Relaxed structures from a DFT study of an adlayer of SiCl on Mo(321)

They can include metastable forms and reference structures, such as a clean host or a free molecule. Learned potentials proposed many of the starting structures, and made any amorphous part.

A slab (Cl6Mo66Si6), relaxed in rev-vdW-DF2 with the first 30 atoms held:
78
Lattice="9.9571 0 0 -1.9914 11.1768 0 0 0 27.5" pbc="T T F"
Mo 0 0 6
Mo 7.966 1.863 6
Mo 5.974 3.726 6
Mo 3.983 5.588 6
Mo 1.991 7.451 6
Mo 0 9.314 6
Mo 2.987 0.532 6.841
Mo 0.996 2.395 6.841
Mo 8.961 4.258 6.841
Mo 6.97 6.121 6.841
Mo 4.978 7.983 6.841
Mo 2.987 9.846 6.841
Mo 5.974 1.065 7.683
Mo 3.983 2.927 7.683
Mo 1.991 4.79 7.683
Mo 0 6.653 7.683
Mo 7.966 8.516 7.683
Mo 5.974 10.379 7.683
Mo 8.961 1.597 8.525
Mo 6.97 3.46 8.525
Mo 4.978 5.322 8.525
Mo 2.987 7.185 8.525
Mo 0.996 9.048 8.525
Mo -0.996 10.911 8.525
Mo 3.983 0.266 9.366
Mo 1.991 2.129 9.366
Mo 0 3.992 9.366
Mo 7.966 5.854 9.366
Mo 5.974 7.717 9.366
Mo 3.983 9.58 9.366
Mo 6.977 0.792 10.224
Mo 4.984 2.667 10.198
Mo 2.994 4.518 10.224
Mo 1.001 6.392 10.199
Mo -0.989 8.244 10.224
Mo 6.976 10.118 10.198
Mo 0.011 1.329 11.027
Mo 5.986 5.055 11.027
Mo 2.003 8.781 11.027
Mo 8.014 3.177 11.052
Mo 4.031 6.903 11.052
Mo 0.048 10.629 11.051
Mo 5.008 0.01 11.918
Mo 2.999 1.871 11.874
Mo 1.026 3.736 11.918
Mo -0.983 5.597 11.874
Mo 7 7.462 11.918
Mo 4.991 9.323 11.874
Mo 5.962 2.39 12.66
Mo 1.979 6.116 12.659
Mo 7.953 9.841 12.659
Mo 7.979 0.475 12.813
Mo 3.996 4.201 12.813
Mo 0.014 7.927 12.813
Mo 0.995 1.091 13.467
Mo 9.038 2.985 13.543
Mo 6.97 4.816 13.467
Mo 5.054 6.71 13.544
Mo 2.987 8.542 13.468
Mo 1.072 10.436 13.543
Mo 2.044 3.351 14.44
Mo 8.019 7.075 14.439
Mo 4.036 10.802 14.438
Mo 4.059 1.563 14.474
Mo 0.078 5.289 14.474
Mo 6.054 9.014 14.474
Si 7.044 2.246 14.856
Si 3.06 5.969 14.856
Si -0.923 9.698 14.856
Si 1.98 0.799 15.69
Si 7.954 4.525 15.691
Si 3.972 8.256 15.69
Cl 5.039 0.475 16.537
Cl 1.055 4.2 16.539
Cl 7.032 7.924 16.537
Cl 1.694 0.654 17.736
Cl 7.664 4.377 17.735
Cl 3.685 8.104 17.735

A slab (Cl6Mo66Si6), relaxed in rev-vdW-DF2 with the first 30 atoms held:
78
Lattice="9.9571 0 0 -1.9914 11.1768 0 0 0 27.5" pbc="T T F"
Mo 0 0 6
Mo 7.966 1.863 6
Mo 5.974 3.726 6
Mo 3.983 5.588 6
Mo 1.991 7.451 6
Mo 0 9.314 6
Mo 2.987 0.532 6.841
Mo 0.996 2.395 6.841
Mo 8.961 4.258 6.841
Mo 6.97 6.121 6.841
Mo 4.978 7.983 6.841
Mo 2.987 9.846 6.841
Mo 5.974 1.065 7.683
Mo 3.983 2.927 7.683
Mo 1.991 4.79 7.683
Mo 0 6.653 7.683
Mo 7.966 8.516 7.683
Mo 5.974 10.379 7.683
Mo 8.961 1.597 8.525
Mo 6.97 3.46 8.525
Mo 4.978 5.322 8.525
Mo 2.987 7.185 8.525
Mo 0.996 9.048 8.525
Mo -0.996 10.911 8.525
Mo 3.983 0.266 9.366
Mo 1.991 2.129 9.366
Mo 0 3.992 9.366
Mo 7.966 5.854 9.366
Mo 5.974 7.717 9.366
Mo 3.983 9.58 9.366
Mo 6.969 0.801 10.196
Mo 4.997 2.661 10.216
Mo 2.987 4.52 10.21
Mo 0.996 6.386 10.209
Mo -0.975 8.236 10.22
Mo 6.971 10.107 10.164
Mo 0.033 1.321 11.023
Mo 6.006 5.072 11.04
Mo 0.054 10.636 11.046
Mo 8.008 3.199 11.072
Mo 4.016 6.891 11.051
Mo 2.046 8.78 11.088
Mo 3.032 1.814 11.879
Mo 1.035 3.683 11.922
Mo -0.94 5.585 11.937
Mo 6.987 7.429 11.889
Mo 5.008 9.26 11.911
Mo 3.024 11.158 11.92
Mo 7.963 9.828 12.605
Mo 7.944 0.531 12.675
Mo 6.016 2.41 12.743
Mo 3.963 4.247 12.684
Mo 1.992 6.134 12.7
Mo 0.023 7.98 12.784
Mo 6.998 4.789 13.542
Mo 3.05 8.527 13.541
Mo 0.948 1.03 13.558
Mo 9.029 2.865 13.608
Mo 1.042 10.334 13.572
Mo 5.033 6.652 13.686
Mo 1.978 3.384 14.307
Mo 6.08 9.152 14.315
Mo 4.028 10.892 14.275
Mo 4.08 1.551 14.353
Mo 0.091 5.316 14.377
Mo 8.042 7.214 14.43
Si 5.088 4.01 14.886
Si -1.113 9.701 14.936
Si 8.875 0.387 15.041
Si 2.982 5.661 14.956
Si 8.101 4.064 15.588
Si 2.213 0.572 15.678
Cl 5.975 7.403 16.032
Cl -0.314 6.755 16.327
Cl 4.818 2.689 16.608
Cl 8.361 0.74 17.063
Cl 7.779 4.143 17.622
Cl 2.008 0.557 17.741

A slab (Cl8Mo66Si8), relaxed in rev-vdW-DF2 with the first 30 atoms held:
82
Lattice="9.9571 0 0 -1.9914 11.1768 0 0 0 27.5" pbc="T T F"
Mo 0 0 6
Mo 7.966 1.863 6
Mo 5.974 3.726 6
Mo 3.983 5.588 6
Mo 1.991 7.451 6
Mo 0 9.314 6
Mo 2.987 0.532 6.841
Mo 0.996 2.395 6.841
Mo 8.961 4.258 6.841
Mo 6.97 6.121 6.841
Mo 4.978 7.983 6.841
Mo 2.987 9.846 6.841
Mo 5.974 1.065 7.683
Mo 3.983 2.927 7.683
Mo 1.991 4.79 7.683
Mo 0 6.653 7.683
Mo 7.966 8.516 7.683
Mo 5.974 10.379 7.683
Mo 8.961 1.597 8.525
Mo 6.97 3.46 8.525
Mo 4.978 5.322 8.525
Mo 2.987 7.185 8.525
Mo 0.996 9.048 8.525
Mo -0.996 10.911 8.525
Mo 3.983 0.266 9.366
Mo 1.991 2.129 9.366
Mo 0 3.992 9.366
Mo 7.966 5.854 9.366
Mo 5.974 7.717 9.366
Mo 3.983 9.58 9.366
Mo 6.985 0.783 10.2
Mo 4.981 2.656 10.176
Mo 2.985 4.531 10.203
Mo 1.01 6.372 10.2
Mo -0.993 8.245 10.176
Mo 6.968 10.119 10.203
Mo 8 3.192 11.038
Mo 2.025 8.781 11.038
Mo 0.03 1.341 11.067
Mo 6.016 5.056 11.07
Mo 4.013 6.93 11.067
Mo 0.041 10.645 11.07
Mo 3.008 1.836 11.912
Mo 1.036 3.706 11.898
Mo -0.957 5.527 11.9
Mo 6.99 7.424 11.911
Mo 5.019 9.295 11.898
Mo 3.026 11.116 11.9
Mo 6.016 2.397 12.585
Mo 3.982 4.277 12.642
Mo 0.041 7.985 12.585
Mo 7.965 9.866 12.643
Mo 7.948 0.486 12.82
Mo 1.974 6.074 12.819
Mo 0.994 1.07 13.571
Mo 8.938 2.927 13.591
Mo 4.977 6.657 13.57
Mo 2.963 8.516 13.591
Mo 6.937 4.814 13.686
Mo 0.962 10.402 13.687
Mo 4.103 1.626 14.212
Mo 8.085 7.215 14.212
Mo 0.109 5.27 14.416
Mo 4.092 10.859 14.415
Mo 2.128 3.486 14.466
Mo 6.109 9.074 14.465
Si 6.876 2.309 14.924
Si 0.902 7.898 14.923
Si 4.847 3.966 14.976
Si -1.128 9.555 14.977
Si 0.16 2.628 15.72
Si 4.141 8.217 15.72
Si 2.318 1.087 15.775
Si 6.299 6.676 15.774
Cl 3.331 4.642 16.513
Cl 7.314 10.231 16.513
Cl 6.484 0.93 16.64
Cl 0.508 6.518 16.64
Cl 9.48 2.641 17.693
Cl 3.503 8.23 17.693
Cl 2.344 0.464 17.757
Cl 6.327 6.052 17.757

A slab (Cl8Mo66Si8), relaxed in rev-vdW-DF2 with the first 30 atoms held:
82
Lattice="9.9571 0 0 -1.9914 11.1768 0 0 0 27.5" pbc="T T F"
Mo 0 0 6
Mo 7.966 1.863 6
Mo 5.974 3.726 6
Mo 3.983 5.588 6
Mo 1.991 7.451 6
Mo 0 9.314 6
Mo 2.987 0.532 6.841
Mo 0.996 2.395 6.841
Mo 8.961 4.258 6.841
Mo 6.97 6.121 6.841
Mo 4.978 7.983 6.841
Mo 2.987 9.846 6.841
Mo 5.974 1.065 7.683
Mo 3.983 2.927 7.683
Mo 1.991 4.79 7.683
Mo 0 6.653 7.683
Mo 7.966 8.516 7.683
Mo 5.974 10.379 7.683
Mo 8.961 1.597 8.525
Mo 6.97 3.46 8.525
Mo 4.978 5.322 8.525
Mo 2.987 7.185 8.525
Mo 0.996 9.048 8.525
Mo -0.996 10.911 8.525
Mo 3.983 0.266 9.366
Mo 1.991 2.129 9.366
Mo 0 3.992 9.366
Mo 7.966 5.854 9.366
Mo 5.974 7.717 9.366
Mo 3.983 9.58 9.366
Mo 6.99 0.787 10.228
Mo 4.985 2.639 10.174
Mo 2.991 4.52 10.178
Mo 0.99 6.398 10.191
Mo -0.991 8.229 10.216
Mo 6.978 10.11 10.2
Mo 6.008 5.052 11.044
Mo 2.017 8.783 11.046
Mo 0.026 10.626 11.031
Mo 0.041 1.338 11.086
Mo 7.997 3.21 11.056
Mo 4.029 6.925 11.063
Mo 3.023 1.812 11.914
Mo 1.026 3.723 11.866
Mo -0.968 5.544 11.916
Mo 7 7.381 11.942
Mo 5.009 9.287 11.934
Mo 3.032 11.138 11.877
Mo 4.042 4.271 12.586
Mo 1.99 6.142 12.619
Mo 5.961 2.364 12.688
Mo 7.984 9.867 12.653
Mo 8.014 0.517 12.77
Mo -0.012 7.929 12.804
Mo 1.029 10.383 13.543
Mo 1.027 1.084 13.62
Mo 9.022 2.921 13.581
Mo 2.988 8.484 13.552
Mo 6.849 4.764 13.696
Mo 4.957 6.659 13.712
Mo 2.164 3.498 14.242
Mo 6.041 9.067 14.244
Mo 4.034 1.653 14.3
Mo 8.034 7.12 14.384
Mo 0.155 5.314 14.451
Mo 4.043 10.89 14.464
Si -0.907 9.631 14.833
Si 7.104 2.108 14.863
Si 2.732 5.988 14.978
Si 4.562 4.344 15.182
Si 0.389 2.758 15.726
Si 2.067 10.041 15.715
Si 8.167 4.608 15.777
Si 4.235 8.521 15.782
Cl 1.224 6.522 16.544
Cl 8.277 8.535 16.584
Cl 6.816 1.023 16.694
Cl 4.672 4.053 17.273
Cl 0.194 1.957 17.627
Cl 1.434 10.073 17.688
Cl 7.918 4.604 17.825
Cl 4.252 7.94 17.775

A slab (Cl8Mo66Si8), relaxed in rev-vdW-DF2 with the first 30 atoms held:
82
Lattice="9.9571 0 0 -1.9914 11.1768 0 0 0 27.5" pbc="T T F"
Mo 0 0 6
Mo 7.966 1.863 6
Mo 5.974 3.726 6
Mo 3.983 5.588 6
Mo 1.991 7.451 6
Mo 0 9.314 6
Mo 2.987 0.532 6.841
Mo 0.996 2.395 6.841
Mo 8.961 4.258 6.841
Mo 6.97 6.121 6.841
Mo 4.978 7.983 6.841
Mo 2.987 9.846 6.841
Mo 5.974 1.065 7.683
Mo 3.983 2.927 7.683
Mo 1.991 4.79 7.683
Mo 0 6.653 7.683
Mo 7.966 8.516 7.683
Mo 5.974 10.379 7.683
Mo 8.961 1.597 8.525
Mo 6.97 3.46 8.525
Mo 4.978 5.322 8.525
Mo 2.987 7.185 8.525
Mo 0.996 9.048 8.525
Mo -0.996 10.911 8.525
Mo 3.983 0.266 9.366
Mo 1.991 2.129 9.366
Mo 0 3.992 9.366
Mo 7.966 5.854 9.366
Mo 5.974 7.717 9.366
Mo 3.983 9.58 9.366
Mo 6.955 0.795 10.201
Mo 4.996 2.648 10.214
Mo 2.989 4.511 10.191
Mo 1.004 6.396 10.2
Mo -0.976 8.233 10.201
Mo 6.971 10.102 10.17
Mo 0.015 1.333 11.01
Mo 6.002 5.059 11.033
Mo 0.048 10.648 11.046
Mo 7.991 3.197 11.074
Mo 4.018 6.909 11.08
Mo 2.02 8.799 11.089
Mo 3.035 1.797 11.892
Mo 1.006 3.697 11.913
Mo -0.945 5.572 11.875
Mo 7.003 7.398 11.88
Mo 4.996 9.285 11.908
Mo 3.028 11.162 11.941
Mo 7.991 0.556 12.637
Mo 3.985 4.212 12.637
Mo 8.014 9.839 12.567
Mo 2.005 6.133 12.652
Mo 6.018 2.366 12.794
Mo -0.003 7.952 12.805
Mo 0.904 1.083 13.514
Mo 8.997 2.985 13.608
Mo 6.955 4.787 13.561
Mo 3.002 8.533 13.62
Mo 4.957 6.646 13.663
Mo 0.939 10.354 13.685
Mo 6.144 9.07 14.209
Mo 2.042 3.424 14.28
Mo 0.157 5.33 14.401
Mo 8.056 7.087 14.404
Mo 4.135 1.538 14.479
Mo 4.17 10.939 14.466
Si 4.97 4.104 14.925
Si -1.145 9.579 14.939
Si 8.92 0.212 14.956
Si 2.91 5.748 14.956
Si 2.013 1.023 15.679
Si 8.154 4.542 15.667
Si 4.406 8.434 15.763
Si 2.253 10.062 15.775
Cl 7.561 0.952 16.532
Cl 1.328 6.214 16.544
Cl 4.799 2.888 16.713
Cl -1.416 8.166 16.678
Cl 1.367 1.087 17.645
Cl 7.807 4.438 17.702
Cl 4.455 7.725 17.717
Cl 1.715 9.771 17.753

A slab (Cl10Mo66Si10), relaxed in rev-vdW-DF2 with the first 30 atoms held:
86
Lattice="9.9571 0 0 -1.9914 11.1768 0 0 0 27.5" pbc="T T F"
Mo 0 0 6
Mo 7.966 1.863 6
Mo 5.974 3.726 6
Mo 3.983 5.588 6
Mo 1.991 7.451 6
Mo 0 9.314 6
Mo 2.987 0.532 6.841
Mo 0.996 2.395 6.841
Mo 8.961 4.258 6.841
Mo 6.97 6.121 6.841
Mo 4.978 7.983 6.841
Mo 2.987 9.846 6.841
Mo 5.974 1.065 7.683
Mo 3.983 2.927 7.683
Mo 1.991 4.79 7.683
Mo 0 6.653 7.683
Mo 7.966 8.516 7.683
Mo 5.974 10.379 7.683
Mo 8.961 1.597 8.525
Mo 6.97 3.46 8.525
Mo 4.978 5.322 8.525
Mo 2.987 7.185 8.525
Mo 0.996 9.048 8.525
Mo -0.996 10.911 8.525
Mo 3.983 0.266 9.366
Mo 1.991 2.129 9.366
Mo 0 3.992 9.366
Mo 7.966 5.854 9.366
Mo 5.974 7.717 9.366
Mo 3.983 9.58 9.366
Mo 6.979 0.787 10.194
Mo 4.979 2.655 10.181
Mo 2.981 4.517 10.194
Mo 0.988 6.392 10.192
Mo -0.983 8.231 10.215
Mo 6.986 10.101 10.177
Mo 2.027 8.778 11.047
Mo 0.034 10.65 11.039
Mo 0.037 1.349 11.052
Mo 7.984 3.203 11.061
Mo 6.009 5.056 11.05
Mo 4.026 6.902 11.068
Mo 3.011 1.831 11.924
Mo 0.986 3.693 11.908
Mo 8.963 5.525 11.937
Mo 6.997 7.386 11.904
Mo 5.015 9.263 11.902
Mo 3.037 11.171 11.86
Mo 8.02 0.527 12.605
Mo 4.017 4.23 12.624
Mo 1.969 6.124 12.62
Mo 8.018 9.863 12.635
Mo 6.021 2.382 12.659
Mo 0.013 7.958 12.78
Mo 1.097 10.359 13.548
Mo 3.01 8.489 13.557
Mo 0.997 1.019 13.723
Mo 8.943 2.861 13.72
Mo 6.875 4.742 13.733
Mo 4.961 6.629 13.685
Mo 6.071 9.102 14.213
Mo 2.079 3.546 14.332
Mo 4.111 1.654 14.387
Mo 0.034 5.376 14.446
Mo 8.02 7.205 14.354
Mo 4.118 10.946 14.354
Si -0.796 9.575 14.831
Si 2.716 6.008 14.948
Si 8.682 0.493 15.099
Si 6.749 2.182 15.171
Si 4.587 4.297 15.199
Si 2.202 10.195 15.742
Si 4.298 8.61 15.771
Si 0.164 3.321 15.949
Si 7.971 5.116 15.913
Si 2.198 1.583 15.956
Cl 1.32 6.572 16.528
Cl -1.423 8.487 16.572
Cl 8.968 0.08 17.145
Cl 6.555 2.324 17.27
Cl 4.35 4.631 17.283
Cl 1.626 9.713 17.67
Cl 7.504 5.652 17.847
Cl 4.506 8.077 17.754
Cl 2.368 1.417 18.002
Cl -0.201 3.25 17.979

A slab (Cl10Mo66Si10), relaxed in rev-vdW-DF2 with the first 30 atoms held:
86
Lattice="9.9571 0 0 -1.9914 11.1768 0 0 0 27.5" pbc="T T F"
Mo 0 0 6
Mo 7.966 1.863 6
Mo 5.974 3.726 6
Mo 3.983 5.588 6
Mo 1.991 7.451 6
Mo 0 9.314 6
Mo 2.987 0.532 6.841
Mo 0.996 2.395 6.841
Mo 8.961 4.258 6.841
Mo 6.97 6.121 6.841
Mo 4.978 7.983 6.841
Mo 2.987 9.846 6.841
Mo 5.974 1.065 7.683
Mo 3.983 2.927 7.683
Mo 1.991 4.79 7.683
Mo 0 6.653 7.683
Mo 7.966 8.516 7.683
Mo 5.974 10.379 7.683
Mo 8.961 1.597 8.525
Mo 6.97 3.46 8.525
Mo 4.978 5.322 8.525
Mo 2.987 7.185 8.525
Mo 0.996 9.048 8.525
Mo -0.996 10.911 8.525
Mo 3.983 0.266 9.366
Mo 1.991 2.129 9.366
Mo 0 3.992 9.366
Mo 7.966 5.854 9.366
Mo 5.974 7.717 9.366
Mo 3.983 9.58 9.366
Mo 6.979 0.787 10.194
Mo 4.978 2.655 10.181
Mo 2.981 4.517 10.194
Mo 0.988 6.391 10.191
Mo -0.983 8.231 10.215
Mo 6.986 10.101 10.177
Mo 2.027 8.778 11.048
Mo 0.034 10.65 11.039
Mo 0.037 1.349 11.052
Mo 7.984 3.203 11.061
Mo 6.008 5.056 11.05
Mo 4.025 6.903 11.068
Mo 3.01 1.831 11.925
Mo 0.986 3.693 11.907
Mo 8.963 5.525 11.937
Mo 6.997 7.386 11.904
Mo 5.015 9.263 11.902
Mo 3.037 11.17 11.86
Mo 8.019 0.527 12.605
Mo 4.016 4.23 12.624
Mo 1.969 6.122 12.62
Mo 8.019 9.863 12.635
Mo 6.02 2.382 12.658
Mo 0.014 7.957 12.78
Mo 1.095 10.36 13.548
Mo 3.009 8.49 13.558
Mo 0.996 1.019 13.723
Mo 8.942 2.862 13.719
Mo 6.873 4.742 13.735
Mo 4.961 6.63 13.686
Mo 6.072 9.103 14.213
Mo 2.081 3.545 14.333
Mo 4.11 1.655 14.386
Mo 0.033 5.375 14.445
Mo 8.019 7.204 14.353
Mo 4.117 10.945 14.355
Si -0.795 9.571 14.83
Si 2.716 6.009 14.947
Si 8.679 0.495 15.099
Si 6.751 2.182 15.169
Si 4.583 4.304 15.202
Si 2.203 10.188 15.742
Si 4.301 8.604 15.77
Si 0.167 3.32 15.949
Si 7.971 5.116 15.913
Si 2.196 1.576 15.954
Cl 1.323 6.569 16.529
Cl -1.425 8.486 16.572
Cl 8.968 0.078 17.144
Cl 6.552 2.322 17.268
Cl 4.345 4.626 17.288
Cl 1.627 9.705 17.669
Cl 7.5 5.65 17.847
Cl 4.51 8.071 17.754
Cl 2.364 1.408 17.999
Cl -0.202 3.25 17.978

A slab (Cl10Mo66Si10), relaxed in rev-vdW-DF2 with the first 30 atoms held:
86
Lattice="9.9571 0 0 -1.9914 11.1768 0 0 0 27.5" pbc="T T F"
Mo 0 0 6
Mo 7.966 1.863 6
Mo 5.974 3.726 6
Mo 3.983 5.588 6
Mo 1.991 7.451 6
Mo 0 9.314 6
Mo 2.987 0.532 6.841
Mo 0.996 2.395 6.841
Mo 8.961 4.258 6.841
Mo 6.97 6.121 6.841
Mo 4.978 7.983 6.841
Mo 2.987 9.846 6.841
Mo 5.974 1.065 7.683
Mo 3.983 2.927 7.683
Mo 1.991 4.79 7.683
Mo 0 6.653 7.683
Mo 7.966 8.516 7.683
Mo 5.974 10.379 7.683
Mo 8.961 1.597 8.525
Mo 6.97 3.46 8.525
Mo 4.978 5.322 8.525
Mo 2.987 7.185 8.525
Mo 0.996 9.048 8.525
Mo -0.996 10.911 8.525
Mo 3.983 0.266 9.366
Mo 1.991 2.129 9.366
Mo 0 3.992 9.366
Mo 7.966 5.854 9.366
Mo 5.974 7.717 9.366
Mo 3.983 9.58 9.366
Mo 6.984 0.791 10.198
Mo 4.996 2.647 10.172
Mo 3.006 4.528 10.187
Mo 0.993 6.385 10.203
Mo -0.997 8.234 10.226
Mo 6.982 10.099 10.23
Mo 4.017 6.926 11.026
Mo 2.015 8.768 11.036
Mo 0.013 10.627 11.025
Mo 0.01 1.31 11.065
Mo 7.981 3.197 11.071
Mo 6.02 5.072 11.059
Mo 3.004 1.85 11.809
Mo 0.976 3.715 11.844
Mo -0.96 5.576 11.945
Mo 7.017 7.439 11.944
Mo 5 9.301 11.938
Mo 3.025 11.147 11.879
Mo 4.036 4.228 12.631
Mo 7.942 0.509 12.713
Mo 5.991 2.389 12.699
Mo 2.05 6.071 12.7
Mo 0.046 7.955 12.784
Mo 7.996 9.78 12.819
Mo 0.983 1.026 13.527
Mo 3.026 8.51 13.498
Mo 0.992 10.424 13.454
Mo 8.957 2.943 13.604
Mo 4.953 6.612 13.573
Mo 6.954 4.774 13.658
Mo 3.921 1.582 14.239
Mo 2.033 3.382 14.228
Mo 0.186 5.286 14.438
Mo 8.063 7.157 14.469
Mo 5.843 8.988 14.516
Mo 3.958 11.063 14.466
Si 9.099 0.098 14.859
Si 3.158 5.542 14.992
Si 0.954 8.507 15.104
Si 5.904 3.022 15.179
Si 0.374 2.518 15.735
Si 8.165 4.847 15.84
Si 6.008 6.648 15.792
Si 1.683 10.846 15.874
Si 3.479 9.103 15.953
Si 3.738 3.396 16.073
Cl 6.725 1.494 16.543
Cl -0.708 8.276 16.525
Cl 1.599 6.101 16.599
Cl 6.763 10.217 16.708
Cl 0.234 1.976 17.717
Cl 5.429 6.226 17.724
Cl 0.974 11.051 17.809
Cl 8.087 4.46 17.864
Cl 3.48 8.737 17.997
Cl 3.565 3.293 18.128

A slab (Cl11Mo66Si11), relaxed in rev-vdW-DF2 with the first 30 atoms held:
88
Lattice="9.9571 0 0 -1.9914 11.1768 0 0 0 27.5" pbc="T T F"
Mo 0 0 6
Mo 7.966 1.863 6
Mo 5.974 3.726 6
Mo 3.983 5.588 6
Mo 1.991 7.451 6
Mo 0 9.314 6
Mo 2.987 0.532 6.841
Mo 0.996 2.395 6.841
Mo 8.961 4.258 6.841
Mo 6.97 6.121 6.841
Mo 4.978 7.983 6.841
Mo 2.987 9.846 6.841
Mo 5.974 1.065 7.683
Mo 3.983 2.927 7.683
Mo 1.991 4.79 7.683
Mo 0 6.653 7.683
Mo 7.966 8.516 7.683
Mo 5.974 10.379 7.683
Mo 8.961 1.597 8.525
Mo 6.97 3.46 8.525
Mo 4.978 5.322 8.525
Mo 2.987 7.185 8.525
Mo 0.996 9.048 8.525
Mo -0.996 10.911 8.525
Mo 3.983 0.266 9.366
Mo 1.991 2.129 9.366
Mo 0 3.992 9.366
Mo 7.966 5.854 9.366
Mo 5.974 7.717 9.366
Mo 3.983 9.58 9.366
Mo 6.977 0.78 10.182
Mo 4.979 2.659 10.178
Mo 2.98 4.525 10.186
Mo 0.99 6.399 10.195
Mo -0.973 8.238 10.217
Mo 6.982 10.092 10.172
Mo 0.035 1.338 11.035
Mo 8.009 3.207 11.044
Mo 6.001 5.051 11.051
Mo 4.017 6.917 11.06
Mo 2.028 8.792 11.086
Mo 0.052 10.647 11.065
Mo 3.013 1.835 11.892
Mo 0.999 3.696 11.901
Mo 8.958 5.534 11.927
Mo 6.991 7.379 11.907
Mo 5.011 9.278 11.91
Mo 3.029 11.172 11.913
Mo 8.018 0.511 12.608
Mo 6.067 2.368 12.604
Mo 4.008 4.256 12.616
Mo 1.949 6.114 12.63
Mo 8.009 9.854 12.612
Mo -0.001 7.95 12.802
Mo 3.015 8.446 13.603
Mo 0.994 1.007 13.662
Mo 8.959 2.868 13.665
Mo 6.877 4.779 13.717
Mo 4.951 6.613 13.679
Mo 1.107 10.408 13.682
Mo 6.086 9.092 14.216
Mo 2.015 3.501 14.339
Mo 4.202 1.934 14.355
Mo 7.989 7.172 14.366
Mo 4.101 10.929 14.446
Mo -0.049 5.35 14.467
Si -0.882 9.609 14.813
Si 2.671 5.941 14.942
Si 6.869 2.172 15.009
Si 8.737 0.439 15.09
Si 4.522 4.373 15.284
Si 2.304 1.314 15.808
Si 4.421 8.394 15.784
Si 2.143 9.55 15.8
Si 0.197 3.371 15.999
Si 7.928 4.926 16.016
Si 4.791 0.662 16.37
Cl 1.201 6.438 16.504
Cl -1.53 8.585 16.561
Cl 7.153 2.985 17.107
Cl 8.756 0.178 17.19
Cl 4.381 4.543 17.398
Cl 1.921 0.761 17.761
Cl 7.633 5.917 17.846
Cl 4.621 7.951 17.788
Cl 1.565 9.158 17.776
Cl 0.225 3.413 18.075
Cl 5.228 0.893 18.367

A slab (Cl11Mo66Si11), relaxed in rev-vdW-DF2 with the first 30 atoms held:
88
Lattice="9.9571 0 0 -1.9914 11.1768 0 0 0 27.5" pbc="T T F"
Mo 0 0 6
Mo 7.966 1.863 6
Mo 5.974 3.726 6
Mo 3.983 5.588 6
Mo 1.991 7.451 6
Mo 0 9.314 6
Mo 2.987 0.532 6.841
Mo 0.996 2.395 6.841
Mo 8.961 4.258 6.841
Mo 6.97 6.121 6.841
Mo 4.978 7.983 6.841
Mo 2.987 9.846 6.841
Mo 5.974 1.065 7.683
Mo 3.983 2.927 7.683
Mo 1.991 4.79 7.683
Mo 0 6.653 7.683
Mo 7.966 8.516 7.683
Mo 5.974 10.379 7.683
Mo 8.961 1.597 8.525
Mo 6.97 3.46 8.525
Mo 4.978 5.322 8.525
Mo 2.987 7.185 8.525
Mo 0.996 9.048 8.525
Mo -0.996 10.911 8.525
Mo 3.983 0.266 9.366
Mo 1.991 2.129 9.366
Mo 0 3.992 9.366
Mo 7.966 5.854 9.366
Mo 5.974 7.717 9.366
Mo 3.983 9.58 9.366
Mo 6.976 0.787 10.2
Mo 4.979 2.652 10.185
Mo 2.985 4.523 10.186
Mo 0.99 6.398 10.191
Mo -0.98 8.245 10.215
Mo 6.98 10.102 10.182
Mo 0.026 1.337 11.041
Mo 7.99 3.203 11.049
Mo 6.005 5.048 11.052
Mo 4.02 6.906 11.059
Mo 2.028 8.787 11.065
Mo 0.045 10.651 11.052
Mo 5.023 0.001 11.914
Mo 3.009 1.835 11.882
Mo 0.999 3.696 11.891
Mo 8.963 5.538 11.919
Mo 6.987 7.388 11.89
Mo 5.007 9.284 11.912
Mo 8.013 0.523 12.636
Mo 4.008 4.226 12.624
Mo 1.965 6.111 12.624
Mo 8.006 9.864 12.639
Mo 6.03 2.371 12.653
Mo 0.013 7.966 12.778
Mo 8.998 2.868 13.64
Mo 3.025 8.427 13.555
Mo 1.101 10.384 13.605
Mo 1.039 1.018 13.678
Mo 6.89 4.767 13.706
Mo 4.964 6.593 13.68
Mo 6.046 9.08 14.209
Mo 2.033 3.521 14.338
Mo 8.02 7.207 14.339
Mo 4.127 1.809 14.445
Mo 0 5.376 14.435
Mo 4.055 10.913 14.546
Si -0.818 9.573 14.832
Si 2.715 5.947 14.943
Si 7 2.132 14.965
Si 8.863 0.323 15.053
Si 4.565 4.291 15.254
Si 2.147 9.633 15.693
Si 4.371 8.402 15.781
Si 2.202 1.46 15.905
Si 0.113 3.349 15.939
Si 7.932 5.182 15.918
Cl 1.295 6.397 16.547
Si 5.191 0.976 16.577
Cl -1.505 8.498 16.556
Cl 8.845 0.067 17.15
Cl 6.829 2.569 17.156
Cl 4.366 4.566 17.362
Cl 1.478 9.281 17.612
Cl 4.51 7.961 17.793
Cl 1.932 0.931 17.867
Cl 7.522 5.739 17.871
Cl -0.108 3.321 17.999
Cl 5.088 0.601 18.62
